Relaxed structures from a DFT study of a Si dangling bond (backed by three Si, a centre of the Pb family) near the interface of SiO2 on Si(110)

They can include metastable forms and reference structures, such as a clean host or a free molecule. Learned potentials proposed many of the starting structures, and made any amorphous part.

A reaction's end (H7O74Si152, net moment 1 μB), relaxed in HSE06:
233
Lattice="10.8886 0 0 0 11.5491 0 -0.1241 0.8352 31.0585" pbc="T T T"
Si 1.533 4.084 0.553
Si 1.52 0.307 0.65
Si 7.938 2.158 0.656
Si 2.874 6.04 0.693
Si 7.961 6.075 0.661
Si 1.447 7.891 0.697
Si 2.736 9.858 0.745
Si 2.923 2.193 0.799
Si 8.069 9.919 0.826
Si 6.637 0.208 0.863
Si 6.679 4.126 0.88
Si 6.687 8.027 0.877
Si 0.02 0.286 2.516
Si 9.512 2.189 2.461
Si 0.037 4.104 2.452
Si 9.525 6.027 2.468
Si -0.002 7.944 2.569
Si 9.549 9.896 2.635
Si 4.077 6.026 2.715
Si 4.004 9.872 2.727
Si 5.356 0.238 2.793
Si 4.065 2.196 2.819
Si 5.41 4.109 2.813
Si 5.387 7.979 2.796
Si 1.3 0.265 4.526
Si 8.193 2.18 4.475
Si 1.292 4.11 4.493
Si 8.197 6.025 4.475
Si 1.304 7.947 4.547
Si 6.828 0.254 4.599
Si 2.641 2.19 4.639
Si 6.845 4.105 4.624
Si 2.659 6.026 4.572
Si 6.837 7.952 4.615
Si 2.64 9.88 4.604
Si 8.189 9.882 4.571
Si 9.505 2.176 6.442
Si 10.855 4.105 6.444
Si 9.503 6.029 6.443
Si 5.43 0.256 6.495
Si 10.859 0.254 6.469
Si 4.063 2.182 6.51
Si 5.437 4.102 6.51
Si 4.063 6.021 6.473
Si 5.43 7.947 6.504
Si 10.861 7.947 6.485
Si 4.063 9.877 6.487
Si 9.512 9.875 6.503
Si 1.35 0.248 8.386
Si 6.777 0.25 8.417
Si 2.706 2.176 8.422
Si 8.139 2.174 8.375
Si 1.342 4.098 8.372
Si 6.781 4.098 8.43
Si 2.709 6.019 8.397
Si 8.136 6.025 8.371
Si 1.352 7.945 8.398
Si 6.774 7.946 8.432
Si 2.712 9.871 8.415
Si 8.134 9.871 8.41
Si 4.057 2.172 10.344
Si 9.506 2.168 10.299
Si -0.024 4.095 10.297
Si 4.061 6.017 10.326
Si 9.511 6.022 10.284
Si -0.014 7.944 10.32
Si 4.063 9.866 10.347
Si 9.51 9.866 10.318
Si -0.021 11.792 10.304
Si 5.416 11.796 10.334
Si 5.423 4.094 10.351
Si 5.423 7.942 10.359
Si 2.68 2.169 12.249
Si 8.147 2.163 12.231
Si 1.324 4.095 12.235
Si 2.692 6.014 12.236
Si 8.159 6.017 12.209
Si 8.151 9.867 12.239
Si 1.335 11.782 12.232
Si 6.788 11.786 12.238
Si 6.795 4.096 12.261
Si 1.335 7.942 12.259
Si 6.795 7.938 12.278
Si 2.699 9.863 12.27
Si 4.08 2.172 14.136
Si 9.518 2.151 14.146
Si 4.062 6.019 14.147
Si 9.501 6.019 14.134
Si 5.41 11.794 14.142
Si -0.031 4.08 14.166
Si 5.43 4.089 14.181
Si -0.034 7.948 14.182
Si 5.418 7.933 14.201
Si 4.069 9.852 14.196
Si 9.494 9.861 14.168
Si -0.013 11.781 14.158
Si 1.394 4.06 16.047
Si 2.646 6.036 16.014
Si 8.074 5.998 15.997
Si 8.048 9.845 16.032
Si 1.443 11.811 16.013
Si 6.772 11.802 16.044
Si 8.208 2.12 16.085
Si 2.81 2.176 16.095
Si 6.782 4.039 16.111
Si 1.293 7.964 16.132
Si 2.725 9.845 16.14
Si 6.69 7.924 16.188
Si 9.483 5.957 17.836
Si 3.941 6.005 17.939
Si 9.412 9.926 17.9
Si 0.059 11.68 17.865
Si 0.097 4.126 17.981
Si 5.39 4.178 18.043
Si 10.703 7.952 17.991
Si 5.471 11.783 17.995
Si 4.143 2.175 18.071
Si 9.433 2.359 18.127
Si 4.006 9.963 18.146
Si 5.26 7.918 18.15
O 8.154 3.131 18.852
H 9.656 1.346 19.228
O 8.498 5.779 19.16
O 3.054 2.128 19.31
O 3.006 5.956 19.291
O 8.603 10.144 19.323
O 0.846 11.494 19.288
O 6.446 11.678 19.32
O 0.922 4.342 19.397
O 6.165 4.512 19.483
O 3.141 10.257 19.532
O 6.056 7.666 19.586
Si 7.766 4.436 19.696
H 3.326 1.97 20.219
Si 1.86 5.353 20.241
Si 7.472 10.841 20.235
Si 0.266 7.94 20.294
Si 1.765 10.641 20.308
O 0.997 6.587 20.82
O 1.072 9.263 20.768
H 9.821 7.991 20.917
Si 6.126 8.178 21.108
O 6.73 9.675 21.072
O 8.273 4.212 21.194
O 8.092 11.892 21.294
O 2.505 4.589 21.5
O 1.923 11.51 21.654
O 4.655 8.245 21.793
O 6.99 7.197 22.088
O 3.049 2.13 22.283
O 4.938 3.959 22.363
Si 3.341 3.71 22.527
Si 8.715 4.614 22.676
Si 7.698 0.82 22.786
O 6.612 2.008 22.785
O 9.194 6.163 22.804
Si 2.053 0.993 22.885
O 9.929 3.69 23.172
Si 8.106 7.269 23.281
O 0.691 1.695 23.398
Si 6.084 3.408 23.377
Si 4.462 8.346 23.395
O 8.424 8.861 23.443
O 7.003 11.149 23.549
O 9.023 1.252 23.574
O 7.36 4.383 23.553
O 3.234 9.307 23.755
Si 10.191 2.291 23.943
O 4.101 6.878 23.996
O 2.935 4.006 24.069
O 5.84 8.904 24.05
Si 7.239 9.708 24.192
O 2.693 11.799 24.177
H 0.404 9.236 24.637
O 0.818 10.098 24.603
Si 2.414 10.298 24.734
O 5.359 3.273 24.828
O 7.843 6.85 24.844
Si 3.912 3.788 25.352
O 10.116 2.563 25.546
Si 3.6 6.7 25.529
O 1.997 6.943 25.644
O 7.625 9.942 25.741
O 10.291 7.155 25.95
O 9.066 4.888 26.137
O 4.009 5.234 26.077
Si 8.81 6.481 26.092
H 6.697 0.715 26.285
O 3.291 2.676 26.326
O 2.906 10.064 26.266
O 4.352 7.849 26.364
Si 9.474 3.447 26.742
Si 0.814 7.035 26.739
Si 6.801 10.892 26.779
O 5.346 10.261 26.962
Si 4.089 9.286 27.057
O 8.154 2.803 27.437
O 8.124 7.034 27.443
O 1.397 1.302 27.611
O 0.898 5.773 27.714
O 1.036 8.314 27.686
Si 2.672 2.277 27.751
O 10.508 3.591 27.98
O 7.518 10.868 28.224
O 9.895 12.018 28.389
O 2.199 3.632 28.503
O 9.716 9.421 28.529
O 3.763 1.487 28.647
Si 0.816 4.459 28.62
O 3.878 8.907 28.621
O 7.374 4.948 28.727
Si 7.469 3.354 28.8
Si 7.408 6.545 28.8
Si 0.571 12.113 28.783
O 5.952 2.827 28.889
O 5.9 7.131 28.875
Si 0.39 9.176 28.872
O 1.144 10.607 28.945
Si 8.955 10.797 28.906
Si 4.758 7.995 29.637
Si 4.821 2.053 29.726
O 8.316 2.926 30.124
O 8.28 6.973 30.108
O 0.704 1.314 30.211
O 0.576 4.837 30.173
O 0.512 8.499 30.329
O 3.749 7.009 30.435
O 8.837 10.869 30.507
O 5.532 0.887 30.584
O 4.015 3.026 30.733
O 5.519 8.98 30.661
H 3.555 10.69 30.664
H 5.592 5.023 30.811
